Relaxed structures: Ca3Au on amorphous Al2O3

The learned potential PET-MAD made the oxide and the electrode by melting and quenching. DFT then relaxed the atoms toward forces of 0.1 eV/Å.

A periodic stack of oxide and electrode (Al58Au8Ca25O87), relaxed in r2SCAN:
178
Lattice="10.5 0 0 0 10.5 0 0 0 26.8496" pbc="T T T"
Al 2.889 6.201 0.202
O 9.013 2.573 0.289
Al 1.822 3.02 0.444
O 6.776 6.746 0.44
Al 8.625 10.166 0.52
O 1.264 6.653 0.634
O 9.309 8.429 0.566
O 3.516 2.273 0.693
Al 5.012 1.25 0.798
O 9.403 5.926 0.756
O 1.095 1.341 1.192
O 0.432 3.879 1.283
Al 5.547 5.785 1.331
Al 7.953 7.664 1.393
O 2.908 9.221 1.447
O 7.273 9.297 1.558
O 3.923 6.347 1.708
Al 0.353 5.584 1.898
O 8.875 0.629 2.043
Al 9.44 2.365 2.027
O 5.988 1.18 2.286
O 8.085 3.337 2.713
O 6.156 4.998 2.746
Al 1.087 0.906 2.903
Al 7.277 10.472 2.892
O 7.851 6.965 3.014
O 1.524 6.163 3.127
Al 2.546 9.368 3.068
Al 8.015 5.082 3.27
Al 3.221 6.397 3.337
Al 6.657 2.452 3.38
O 9.776 5.354 3.386
O 0.768 9.7 3.43
O 2.759 0.63 3.536
O 0.136 2.235 3.504
O 3.234 8.066 4.024
O 6.598 9.318 4.183
O 7.54 1.177 4.287
O 3.682 5.107 4.395
Al 7.086 7.641 4.427
O 5.488 3.103 4.493
Al 5.542 4.916 4.582
Al 0.458 6.007 4.557
O 5.655 6.75 4.806
O 7.494 4.839 4.957
Al 0.438 2.942 5.153
Al 0.471 9.277 5.162
Al 2.898 0.83 5.317
O 1.016 4.594 5.432
O 0.448 7.553 5.366
O 4.667 0.752 5.583
Al 5.836 9.948 5.693
Al 3.184 8.324 5.795
O 2.14 9.73 5.821
Al 8.217 1.23 5.927
O 1.673 1.922 5.863
O 9.616 10.156 5.897
O 9.358 2.691 5.951
O 7.98 7.647 5.966
Al 5.183 2.448 6.187
Al 3.149 4.795 6.165
Al 8.059 3.897 6.325
O 5.121 4.961 6.438
O 4.839 8.661 6.364
Al 5.127 6.799 6.545
O 6.982 2.512 6.64
O 3.23 6.759 6.6
O 7.242 10.34 6.708
Al 8.531 9.127 6.848
O 8.373 5.021 7.649
Al 7.887 6.706 7.55
O 6.175 6.814 7.973
Ca 2.133 2.588 8.119
O 8.641 8.143 8.319
Ca 5.174 4.295 8.632
Ca 2.06 6.513 8.635
Au 10.479 1.02 9.587
Ca 9.092 4.065 9.705
Ca 5.806 8.137 9.737
Ca 9.599 8.705 10.269
Ca 2.67 10.335 10.516
Au 3.767 2.818 10.976
Au 3.341 7.376 11.266
Ca 6.456 1.554 11.45
Ca 1.616 4.815 11.867
Ca 5.373 5.216 12.201
Ca 10.181 1.374 12.409
Au 8.278 3.724 12.646
Ca 1.406 8.508 13.499
Ca 8.654 6.498 13.647
Ca 5.218 8.73 13.555
Ca 3.212 1.658 13.825
Ca 6.277 3.488 15.12
Au 6.176 6.468 15.23
Au 0.719 0.529 15.313
Ca 8.233 10.362 15.395
Ca 10.193 3.393 15.482
Ca 3.224 5.866 15.534
Au 3.138 9.341 15.67
Au 5.35 0.651 15.919
Ca 0.871 8.387 17.329
Ca 2.736 1.525 17.419
Ca 5.288 8.364 17.449
Ca 8.072 6.022 17.595
Al 4.511 4.73 18.058
Ca 6.535 2.282 18.243
O 1.292 6.934 19.038
O 5.094 3.747 19.435
Al 2.903 6.339 19.522
O 8.921 7.057 19.453
O 6.066 7.842 19.508
Al 0.001 6.88 20.204
O 6.452 1.711 20.358
Al 7.544 7.546 20.487
O 3.542 7.658 20.777
O 7.923 9.305 20.764
Al 5.389 3.007 20.949
Al 5.125 8.36 20.887
Al 6.97 0.232 21.139
O 2.619 5.391 21.088
O 10.324 5.327 21.156
Ca 9.988 10.111 21.196
O 7.363 5.731 21.267
O 5.231 10.038 21.423
O 0.306 8.058 21.475
O 8.239 0.992 22.105
O 4.364 2.123 22.112
Al 1.286 4.863 22.074
Al 8.838 5.419 22.143
O 6.266 7.668 22.125
Al 2.898 6.873 22.263
O 5.863 3.971 22.431
Al 4.277 0.441 22.596
Al 6.005 5.763 22.577
O 9.126 3.897 22.997
O 8.865 7.032 22.991
O 1.4 3.403 23.135
O 1.402 6.323 23.102
Al 8.309 2.335 23.158
O 4.328 6.278 23.217
Al 0.063 7.602 23.261
O 2.658 0.699 23.362
O 3.061 8.488 23.408
O 0.249 9.714 23.465
Al 5.416 2.592 23.63
Al 7.297 7.909 23.653
O 5.401 0.695 23.935
Al 1.932 9.71 24.001
Al 2.525 2.357 24.072
O 9.636 1.722 24.188
Al 10.44 3.332 24.21
O 6.767 6.19 24.213
O 7.954 9.482 24.22
O 7.049 2.57 24.341
Al 4.304 7.609 24.397
Al 9.43 10.426 24.484
O 4.037 3.062 24.668
O 5.76 8.526 24.652
O 0.094 7.683 25.006
Al 6.245 10.187 25.175
O 10.486 4.484 25.43
O 1.521 2.151 25.591
O 2.183 9.941 25.745
Al 6.733 5.629 25.858
O 3.596 7.524 26.034
Al 7.473 2.459 26.145
O 7.783 4.321 26.112
O 7.465 0.555 26.213
O 9.992 10.488 26.16
Al 1.059 0.617 26.446
Al 4.308 3.519 26.408
O 5.177 5.083 26.553
Al 10.345 7.237 26.606
O 4.903 10.29 26.588
O 5.81 2.544 26.749
O 2.755 4.47 26.727
Al 3.501 9.217 26.726
Al 9.446 4.295 26.771

A periodic stack of oxide and electrode (Al58Au8Ca25O87), relaxed in r2SCAN:
178
Lattice="10.5 0 0 0 10.5 0 0 0 26.3821" pbc="T T T"
O 7.017 2.7 0.129
O 2.142 1.407 0.214
Al 8.129 1.386 0.515
O 6.926 7.628 0.737
Al 2.443 7.738 0.734
O 4.226 7.835 1.078
O 2.068 9.392 1.072
Al 0.234 9.493 1.129
O 0.26 3.077 1.181
O 4.99 3.58 1.197
Al 6.869 4.241 1.174
Al 1.331 4.569 1.33
Al 2.223 0.583 1.742
O 2.051 6.38 1.748
O 10.269 7.99 1.753
O 8.409 0.981 2.124
O 10.328 5.151 2.241
O 0.548 0.35 2.286
O 6.372 5.536 2.379
Al 9.621 3.543 2.455
Al 7.142 7.109 2.477
Al 3.982 3.134 2.585
O 7.869 3.703 2.564
O 2.531 4.118 2.643
O 3.481 1.347 2.867
Al 10.272 6.751 2.934
Al 4.398 7.999 2.856
Al 9.655 0.834 3.289
Al 2.488 5.743 3.344
O 6.086 8.27 3.338
O 8.584 6.973 3.517
O 3.987 6.523 3.821
O 9.89 2.533 3.891
Al 6.706 4.283 3.897
O 3.529 9.206 3.852
O 4.97 3.612 4.003
O 1.089 6.391 4.208
Al 3.994 0.401 4.348
O 9.409 10.152 4.468
O 5.777 0.236 4.871
O 6.663 5.786 5.009
Al 6.216 9.002 4.982
O 7.327 2.953 5.116
Al 9.096 3.24 5.34
O 2.379 3.291 5.284
O 9.207 4.962 5.341
Al 5.017 6.334 5.324
Al 8.35 6.502 5.271
Al 4.044 3.564 5.591
Al 3.214 8.75 5.695
O 4.895 8.058 5.83
O 7.599 8.382 5.845
Al 9.266 9.104 5.759
O 3.206 0.034 5.947
Al 6.444 1.628 5.928
Al 0.825 6.443 5.973
O 9.844 7.418 5.965
O 4.252 5.151 6.306
O 4.803 2.183 6.422
O 2.086 7.67 6.491
Al 1.299 3.216 6.644
O 10.076 2.515 6.656
O 1.081 5.021 7.069
O 7.486 1.186 7.266
O 9.598 9.94 7.251
Al 3.615 1.089 7.476
Al 9.279 1.179 7.767
O 2.234 2.235 7.781
Ca 3.123 5.814 8.139
Ca 7.687 9.013 8.405
Ca 0.768 8.947 8.456
Ca 10.22 4.99 9.099
Ca 6.631 1.889 9.472
Ca 1.865 1.901 9.994
Au 9.463 0.729 10.301
Au 9.316 7.473 10.436
Ca 4.119 9.048 10.409
Au 1.7 6.886 10.471
Ca 6.844 5.927 10.885
Ca 3.477 4.911 11.814
Ca 0.759 9.266 12.098
Ca 7.581 9.415 12.248
Au 5.113 7.531 12.806
Ca 10.06 5.549 13.094
Ca 9.845 1.785 13.159
Ca 6.36 2.625 13.37
Ca 4.462 10.214 14.326
Ca 2.765 7.133 14.56
Au 1.4 10.428 14.824
Ca 6.33 5.892 15.013
Au 7.415 0.234 15.137
Au 8.524 3.676 15.133
Ca 2.341 3.047 15.287
Ca 9.534 8.427 15.505
Au 1.035 6.321 16.62
Ca 9.908 1.307 16.819
Ca 6.419 2.263 17.341
Ca 2.179 8.967 17.535
Ca 6.265 8.934 17.711
Ca 9.328 4.941 17.761
Al 2.638 1.647 18.262
Ca 3.161 5.239 18.49
O 4.453 1.656 18.845
O 7.017 0.394 18.931
O 1.832 0.137 18.952
O 7.834 8.383 19.262
O 9.668 0.985 19.564
Al 8.818 2.636 19.632
O 2.382 2.714 19.749
O 10.122 3.892 19.703
O 4.786 9.5 19.725
Al 5.509 0.561 19.799
O 4.784 4.277 19.846
Al 8.423 10.03 19.753
Al 0.592 0.037 20.152
Al 4.117 2.714 20.364
O 5.605 7.051 20.395
Al 7.44 7.177 20.409
Al 1.158 3.753 20.488
O 10.047 9.182 20.579
O 2.215 5.132 20.813
Al 5.654 5.35 20.834
O 7.441 5.361 20.751
Al 4.665 8.418 21.039
O 5.408 1.632 21.196
O 8.277 2.735 21.493
O 7.996 10.296 21.482
O 1.258 0.267 21.844
Al 8.287 4.449 22.03
O 8.048 7.605 21.991
O 0.763 3.07 22.112
O 3.73 3.11 22.119
O 3.198 8.603 22.078
Al 3.236 4.792 22.196
Al 9.231 8.974 22.185
Al 7.952 1.248 22.454
O 4.902 5.476 22.471
O 5.581 8.804 22.538
Al 1.719 9.283 22.736
Al 0.614 1.519 22.91
Al 5.006 2.098 22.944
O 9.681 5.114 22.856
O 0.263 8.406 23.152
Al 7.015 8.172 23.327
O 9.498 0.936 23.375
Al 0.613 4.282 23.396
Al 4.15 9.369 23.531
O 4.129 0.682 23.558
O 6.591 1.305 23.606
O 7.376 4.611 23.593
O 2.173 5.126 23.578
O 8.338 9.194 23.855
Al 5.699 5.177 24.1
O 1.532 1.815 24.348
O 2.484 9.638 24.33
O 5.065 3.48 24.446
O 6.678 6.979 24.625
Al 8.877 4.859 24.654
O 10.267 3.744 24.868
Al 0.238 7.83 24.864
Al 9.094 10.442 24.941
Al 5.979 0.267 25.02
Al 2.917 0.839 25.03
O 5.2 9.115 25.024
O 9.462 6.617 25.094
Al 2.724 5.609 25.2
O 4.462 6.11 25.248
O 1.802 7.16 25.536
O 10.248 9.284 25.776
O 7.498 0.082 25.867
O 4.672 1.128 25.906
Al 0.633 2.405 25.934
O 9.675 1.308 25.99
Al 7.953 6.851 25.951
Al 5.354 7.595 26.018
Al 5.28 2.751 26.055
O 2.096 4.345 26.172
O 7.816 5.113 26.243

A periodic stack of oxide and electrode (Al58Au8Ca25O87), relaxed in r2SCAN:
178
Lattice="10.5 0 0 0 10.5 0 0 0 27.4119" pbc="T T T"
O 8.771 8.522 0.148
O 6.639 0.287 0.352
O 1.141 1.282 0.457
O 8.77 2.329 0.618
O 6.146 7.637 0.592
Al 7.118 9.077 0.744
Al 6.921 6.089 0.793
Al 9.85 7.329 0.91
Al 2.796 1.451 1.203
Al 3.882 6.308 1.279
Al 10.324 2.039 1.413
O 5.383 5.195 1.393
Al 2.309 8.917 1.517
Al 7.614 1.193 1.684
O 8.43 6.527 1.831
O 0.864 7.858 1.833
O 3.515 2.855 1.987
O 6.45 2.383 2.248
O 2.528 0.027 2.334
Al 5.201 3.56 2.312
O 2.65 5.435 2.341
O 3.6 7.89 2.307
O 7.458 9.731 2.384
O 9.353 1.002 2.518
O 0.701 3.143 2.494
Al 1.475 6.575 3.031
Al 2.661 3.719 3.302
O 10.473 5.769 3.352
Al 8.762 6.128 3.498
Al 10.438 3.943 3.915
O 4.512 4.14 3.887
Al 7.402 9.126 3.996
Al 2.326 0.331 4.079
Al 3.896 8.056 4.119
Al 9.677 0.806 4.192
O 8.632 4.517 4.309
O 2.895 1.947 4.425
O 2.084 7.423 4.475
O 8.296 7.538 4.517
O 5.776 8.627 4.467
O 1.577 4.302 4.653
O 0.66 10.398 4.728
O 8.157 0.094 4.94
O 10.157 2.365 4.889
O 3.441 9.686 4.851
Al 4.798 4.95 5.427
O 4.464 6.727 5.379
Al 3.994 2.167 5.803
Al 7.957 4.319 5.948
O 5.678 1.752 5.997
Al 1.439 7.434 6.144
Al 5.666 7.867 6.061
Al 7.28 1.112 6.213
O 6.333 4.871 6.238
O 3.646 3.875 6.345
Al 8.684 7.269 6.297
Al 1.936 4.378 6.372
O 10.231 8.14 6.355
Al 0.414 9.806 6.448
O 8.274 2.642 6.589
Al 3.499 9.858 6.649
Al 10.056 2.302 6.667
O 8.839 5.594 6.889
O 1.966 9.004 6.913
O 1.554 5.957 6.997
O 7.14 7.795 7.023
O 3.342 1.052 7.078
O 4.912 8.995 7.219
O 10.348 0.688 7.346
O 0.811 3.358 7.307
O 7.223 0.154 7.696
Al 6.493 9.113 8.427
Ca 5.439 1.577 8.514
Ca 6.706 5.593 8.529
Ca 0.025 5.293 8.674
Ca 1.876 1.779 8.825
Ca 8.938 0.204 9.546
Au 4.263 3.812 9.906
Ca 3.48 8.597 10.3
Au 5.99 10.184 10.808
Au 9.024 5.358 11.243
Au 1.178 0.003 11.355
Ca 6.807 3.475 11.552
Ca 6.916 7.518 11.65
Ca 3.774 1.443 11.887
Ca 0.043 2.734 12.049
Ca 0.215 7.659 12.021
Ca 3.267 5.184 12.323
Ca 6.754 0.405 13.826
Ca 3.256 8.744 14.239
Ca 10.171 10.192 14.433
Ca 9.492 5.208 14.465
Ca 2.528 2.013 15.338
Ca 5.756 3.914 15.276
Au 0.597 7.632 15.314
Ca 6.842 7.56 15.644
Ca 2.434 5.695 16.378
Ca 9.22 2.297 16.92
Au 8.289 9.891 16.852
Au 7.811 4.985 16.998
Au 4.267 7.98 16.994
Ca 5.541 0.166 17.401
Ca 1.878 9.384 17.846
Ca 9.565 7.033 18.071
Ca 5.44 5.965 18.927
O 9.403 1.725 19.069
Al 8.804 0.025 19.314
O 2.55 9.636 20.189
Al 8.448 2.527 20.285
O 9.603 6.67 20.314
O 10.266 9.731 20.266
O 7.165 3.765 20.499
O 7.654 0.897 20.638
O 6.871 6.342 20.628
O 3.732 6.662 20.59
O 5.02 1.536 20.727
O 5.43 9.055 20.806
Al 1.214 0.05 20.904
O 1.61 1.896 20.861
Al 8.395 5.377 20.896
Al 3.675 8.433 20.858
O 9.581 3.702 21.056
O 3.917 3.796 21.086
Al 3.363 2.05 21.219
Al 5.672 3.19 21.179
Al 9.726 8.222 21.208
Al 6.143 0.186 21.276
Al 6.704 7.894 21.376
O 8.148 8.766 21.628
Al 0.673 3.311 21.682
Al 3.189 5.363 21.657
O 1.403 4.994 21.951
O 0.397 7.749 22.579
O 3.285 8.286 22.631
O 1.157 10.3 22.639
O 8.777 5.824 22.666
O 3.359 1.496 22.918
O 5.795 3.027 22.927
Al 0.101 6.015 22.889
O 5.851 0.17 23.006
O 6.223 7.575 23.09
O 4.098 5.599 23.243
O 0.759 2.669 23.341
Al 1.702 8.72 23.507
Al 4.493 7.328 23.573
Al 1.82 1.052 23.733
Al 4.955 1.631 23.794
Al 7.549 6.523 23.844
Al 5.242 4.355 24.026
O 6.535 5.329 24.532
O 0.336 5.384 24.546
Al 5.917 9.666 24.532
O 4.257 3.126 24.834
O 2.287 9.959 24.797
Al 0.589 3.536 24.935
O 2.032 7.431 24.899
O 4.648 8.382 25.011
O 8.741 7.078 25.071
O 5.157 0.608 25.259
O 7.406 9.399 25.271
O 1.642 1.799 25.412
O 9.506 3.721 25.746
Al 8.918 8.815 25.771
O 10.327 9.819 25.764
Al 9.368 5.585 25.9
Al 3.107 8.446 25.93
Al 3.041 2.826 26.021
O 1.97 4.248 26.033
Al 1.677 6.066 26.063
Al 1.265 0.116 26.3
O 6.549 2.759 26.409
Al 5.634 1.365 26.761
Al 8.079 3.38 26.789
O 0.099 6.331 27.014
O 7.955 5.171 27.069
O 3.072 6.793 27.127
O 3.844 1.722 27.193
O 2.422 9.459 27.26

A periodic stack of oxide and electrode (Al58Au8Ca25O87), relaxed in r2SCAN:
178
Lattice="10.5 0 0 0 10.5 0 0 0 26.2726" pbc="T T T"
O 8.152 0.397 0.248
O 5.13 3.234 0.263
O 5.768 6.682 0.312
Al 7.563 6.997 0.439
Al 4.887 5.131 0.512
O 4.445 0.648 0.875
O 3.101 5.199 0.911
O 3.641 8.484 0.865
Al 6.668 3.191 1.111
Al 1.999 7.582 1.135
Al 0.575 2.052 1.246
Al 2.828 10.152 1.16
O 0.53 6.245 1.301
O 7.095 8.529 1.364
Al 5.287 8.093 1.556
O 2.039 1.157 1.775
O 1.235 3.504 1.848
O 6.194 4.663 1.893
Al 8.195 0.742 1.956
O 1.484 9.156 2.002
O 6.738 1.759 2.149
O 9.709 1.633 2.316
O 8.099 6.531 2.333
Al 5.245 0.813 2.444
Al 1.868 5.111 2.357
Al 9.865 6.301 2.74
O 2.476 6.848 2.758
O 5.215 9.584 2.81
Al 8.097 8.425 2.947
Al 2.551 2.446 2.952
O 5.185 6.929 2.977
Al 6.552 5.69 3.309
O 9.844 7.995 3.278
O 8.058 10.164 3.256
O 3.033 4.115 3.354
O 4.197 1.722 3.528
Al 0.703 9.044 3.632
O 0.491 5.407 3.784
Al 10.229 1.518 4
Al 3.688 7.042 3.986
O 1.398 2.021 4.247
Al 5.815 9.168 4.439
O 7.166 8.043 4.464
O 5.459 4.876 4.614
O 10.422 10.361 4.572
O 7.782 5.426 4.651
Al 3.85 4.374 4.845
O 4.326 8.372 5.085
O 1.671 8.563 5.072
O 5.955 0.269 5.152
O 9.045 2.193 5.155
Al 4.708 1.633 5.338
O 2.992 5.886 5.283
Al 1.157 5.364 5.439
Al 7.46 1.22 5.605
O 6.325 2.59 5.75
Al 7.821 6.893 5.773
Al 3.077 9.395 5.846
O 3.227 0.614 5.893
O 3.588 3.002 5.868
Al 6.726 4.413 5.877
Al 2.008 2.101 5.952
O 0.952 3.745 6.144
Al 10.028 10.439 6.339
Al 9.967 2.861 6.609
O 8.336 0.201 6.706
O 0.547 1.36 6.832
O 0.715 6.366 6.789
Al 1.115 8.03 6.816
Ca 4.316 6.815 7.327
O 10.367 9.079 7.334
O 2.733 8.591 7.381
Au 7.041 5.997 7.883
O 9.415 3.168 8.208
Ca 8.166 8.96 8.337
Ca 10.056 5.403 8.613
Ca 7.239 3.308 9.024
Ca 3.409 9.585 9.428
Ca 0.11 1.722 9.517
Au 4.755 1.679 9.87
Ca 3.372 4.366 10.036
Ca 5.99 6.975 10.618
Au 3.04 7.15 11.152
Au 0.716 3.813 11.407
Au 8.33 8.446 11.415
Ca 6.896 0.565 11.619
Ca 0.612 8.969 11.97
Ca 8.976 5.585 12.265
Ca 3.099 1.8 12.354
Ca 1.92 5.459 13.47
Ca 4.016 8.709 13.575
Ca 10.196 1.994 13.859
Ca 5.589 4.995 14.138
Ca 7.645 8.519 14.476
Au 2.368 0.352 14.876
Au 3.044 3.213 15.102
Ca 5.547 1.543 15.368
Ca 0.653 8.676 15.784
Au 5.303 7.353 15.926
Ca 9.491 5.28 16.415
Ca 3.262 5.471 16.939
Ca 1.349 1.76 17.315
Ca 3.916 9.551 17.49
Ca 8.238 10.41 18.134
Ca 6.804 6.807 18.385
O 9.101 6.002 18.598
Al 9.846 7.748 18.669
O 2.788 0.531 19.058
O 10.457 0.741 19.081
Al 1.227 10.067 19.51
O 7.89 1.724 19.599
O 8.388 8.46 19.56
O 0.842 8.307 19.714
Al 3.63 1.752 20.046
Al 9.31 5.014 20.035
Al 9.549 1.816 20.113
O 5.044 2.919 20.066
O 10.245 3.436 20.124
O 5.851 7.634 20.245
O 0.736 5.786 20.335
Al 6.782 2.806 20.407
O 2.656 3.198 20.496
O 7.605 4.364 20.455
Al 1.253 4.168 20.787
Al 1.846 7.171 20.782
O 3.245 5.838 20.933
Al 7.261 8.438 20.948
Al 4.144 4.249 21.031
O 3.324 8.297 20.963
O 1.491 10.393 21.321
Al 4.627 7 21.366
O 4.042 0.853 21.595
O 5.548 5.327 21.593
O 9.076 5.823 21.589
O 7.03 9.929 21.729
O 9.457 1.1 21.772
Al 3.129 9.824 21.772
Al 7.344 5.556 21.957
O 6.631 2.106 22.121
Al 7.789 0.77 22.411
O 7.321 7.364 22.395
O 0.92 4.471 22.495
Al 0.435 0.555 22.554
Al 10.496 6.034 22.555
O 1.127 7.41 22.557
Al 4.947 1.925 22.74
O 4.314 3.569 22.743
O 4.905 6.974 23.272
O 3.1 9.238 23.448
O 1.133 1.934 23.452
Al 5.094 5.11 23.498
O 6.955 4.997 23.737
Al 0.447 3.547 23.883
Al 6.412 7.765 23.875
Al 1.492 8.462 24.002
O 0.595 10.026 23.981
O 8.054 0.565 24.148
O 9.257 3.164 24.148
O 9.75 5.821 24.114
O 4.663 1.163 24.334
O 5.764 9.302 24.702
Al 4.131 9.944 24.684
Al 8.371 4.617 24.819
Al 1.432 1.023 24.967
O 4.188 4.97 25.008
O 7.765 8.016 25.128
Al 8.762 1.788 25.326
O 1.028 4.563 25.272
Al 7.45 9.777 25.327
O 1.279 7.525 25.549
O 2.616 2.51 25.599
O 2.615 10.371 25.643
Al 2.685 4.299 25.7
Al 0.042 6.078 25.74
O 0.022 1.577 25.93
Al 4.228 1.906 25.907
O 7.865 3.155 26.113
O 8.73 5.718 26.236

A periodic stack of oxide and electrode (Al58Au8Ca25O87), relaxed in r2SCAN:
178
Lattice="10.5 0 0 0 10.5 0 0 0 26.0828" pbc="T T T"
O 10.031 10.407 0.01
O 7.519 8.686 0.078
Al 9.848 3.548 0.483
O 1.741 6.093 0.565
O 6.888 6.053 0.653
Al 0.107 6.505 0.78
O 8.946 2.138 1.227
O 1.145 3.373 1.179
O 3.994 4.86 1.217
O 4.35 1.935 1.271
Al 7.144 2.023 1.43
O 6.4 3.659 1.368
O 2.328 9.737 1.381
Al 4.846 0.095 1.505
O 6.611 0.357 1.453
O 9.767 5.088 1.506
Al 9.798 0.605 1.656
Al 7.208 9.205 1.783
O 5.404 8.8 1.885
Al 2.626 5.685 1.979
O 0.141 7.838 1.984
Al 4.769 3.465 2.055
O 0.72 1.228 2.42
Al 6.964 6.111 2.422
O 8.86 9.802 2.413
Al 1.688 8.507 2.473
O 2.957 7.313 2.688
O 7.721 7.67 2.683
Al 2.28 0.492 2.924
Al 1.235 2.997 2.938
O 4.067 0.125 3.146
Al 4.575 7.893 3.122
O 7.073 2.103 3.249
Al 9.338 8.106 3.238
O 7.76 4.799 3.316
Al 9.507 4.865 3.273
O 5.457 6.379 3.325
O 2.006 4.784 3.386
O 2.584 2.123 3.7
O 5.088 3.792 3.788
O 1.465 9.622 3.842
O 10.274 3.411 3.97
O 9.78 6.4 3.978
Al 6.904 3.593 4.34
Al 7.669 1.081 4.535
Al 5.04 5.32 4.701
O 4.457 8.612 4.73
O 9.338 0.686 4.81
Al 4.761 10.363 4.759
O 9.658 8.589 4.938
O 6.496 10.407 5.017
Al 2.145 5.183 5.179
Al 0.266 10.046 5.249
O 3.671 6.138 5.441
Al 2.584 2.022 5.489
Al 9.912 2.312 5.454
O 7.897 2.62 5.491
O 6.438 4.879 5.647
O 0.995 1.272 5.675
Al 9.988 6.907 5.678
O 3.812 0.786 5.952
O 2.456 3.671 6
O 0.88 5.939 6.103
Al 4.284 7.692 6.238
Ca 7.665 8.941 6.496
O 8.595 6.781 6.752
O 5.92 7.339 6.762
O 9.971 2.812 7.146
Al 6.989 5.926 7.077
O 3.799 8.832 7.461
Al 3.649 0.089 7.741
Ca 7.785 2.869 7.793
Ca 1.212 4.195 7.898
Ca 0.172 0.81 8.037
Ca 5.047 7.899 9.211
Au 3.872 5.205 9.312
Ca 9.175 6.922 9.287
Au 2.553 1.551 9.438
Au 6.82 5.082 9.48
Ca 4.958 2.779 10.783
Ca 7.915 10.115 10.927
Ca 9.267 3.429 11.245
Ca 1.32 9.979 11.211
Ca 1.933 5.752 11.474
Au 1.717 2.621 11.929
Ca 6.711 6.187 12.272
Au 9.751 7.634 12.282
Ca 4.631 9.888 13.384
Ca 0.102 1.513 14.311
Ca 3.145 3.655 14.413
Ca 1.476 8.18 14.406
Ca 8.121 8.9 14.537
Ca 6.704 2.122 14.559
Ca 9.876 5.353 14.679
Ca 4.975 7.021 16.08
Au 2.214 5.846 16.201
Au 5.825 9.934 16.212
Au 8.729 3.14 16.275
Ca 0.795 3.478 17.496
Ca 3.197 10.129 17.452
Ca 8.384 0.523 17.633
Ca 0.402 7.48 17.851
Al 3.409 4.853 18.237
Ca 6.315 3.276 18.594
O 2.479 3.539 19.01
Al 9.179 5.003 19.098
O 4.754 5.172 19.318
Al 5.449 9.298 19.333
O 7.207 9.998 19.32
O 8.082 1.972 19.452
O 7.455 4.977 19.46
O 3.723 8.95 19.463
O 9.519 8.358 19.66
O 6.332 7.669 19.81
O 10.3 3.643 19.85
O 1.452 7.308 19.897
Al 6.129 5.919 20.049
Al 7.871 8.556 20.058
O 0.58 1.398 20.426
Al 1.591 3.037 20.407
Al 6.923 0.941 20.461
Al 9.415 2.074 20.654
O 5.735 2.275 20.694
O 9.597 5.883 20.718
Al 2.774 8.119 20.662
Al 10.465 7.382 20.768
O 5.578 10.239 21.096
O 2.764 1.919 21.406
O 8.444 0.689 21.503
Al 1.579 0.633 21.633
O 1.595 4.439 21.666
Al 10.299 4.621 21.712
O 1.975 9.41 21.664
Al 4.413 2.32 21.832
O 6.229 5.914 21.912
O 7.803 8.516 21.856
O 3.288 7.002 21.993
O 9.689 3.03 22.159
O 4.353 4.044 22.34
Al 2.994 5.255 22.376
Al 6.558 7.505 22.612
O 0.153 7.557 22.558
Al 8.362 9.998 22.751
Al 5.336 10.209 22.826
Al 5.97 4.481 22.97
O 0.703 0.368 23.174
O 7.216 3.261 23.182
O 5.126 8.464 23.171
Al 0.966 9.053 23.176
O 9.649 5.182 23.34
O 4.719 1.343 23.378
O 6.901 10.49 23.605
Al 9.07 3.462 23.792
Al 9.383 6.865 23.763
Al 3.657 7.513 23.876
O 9.452 9.184 23.872
Al 7.137 1.689 24.065
O 3.024 5.772 24.078
O 7.507 7.04 24.056
O 8.876 1.582 24.219
O 2.328 8.781 24.406
Al 0.028 1.089 24.692
O 5.653 4.759 24.715
O 0.24 2.978 24.982
O 3.452 3.283 25.22
O 4.715 7.084 25.34
O 1.783 1.052 25.43
Al 4.569 1.816 25.404
Al 4.008 5.167 25.434
O 8.503 4.052 25.46
O 9.857 7.279 25.474
O 6.341 2.113 25.55
Al 6.481 7.324 25.565
Al 9.164 8.952 25.59
Al 2.614 10.018 25.729
O 4.301 0.028 25.801
Al 1.865 2.792 25.758
Al 6.875 4.418 25.946
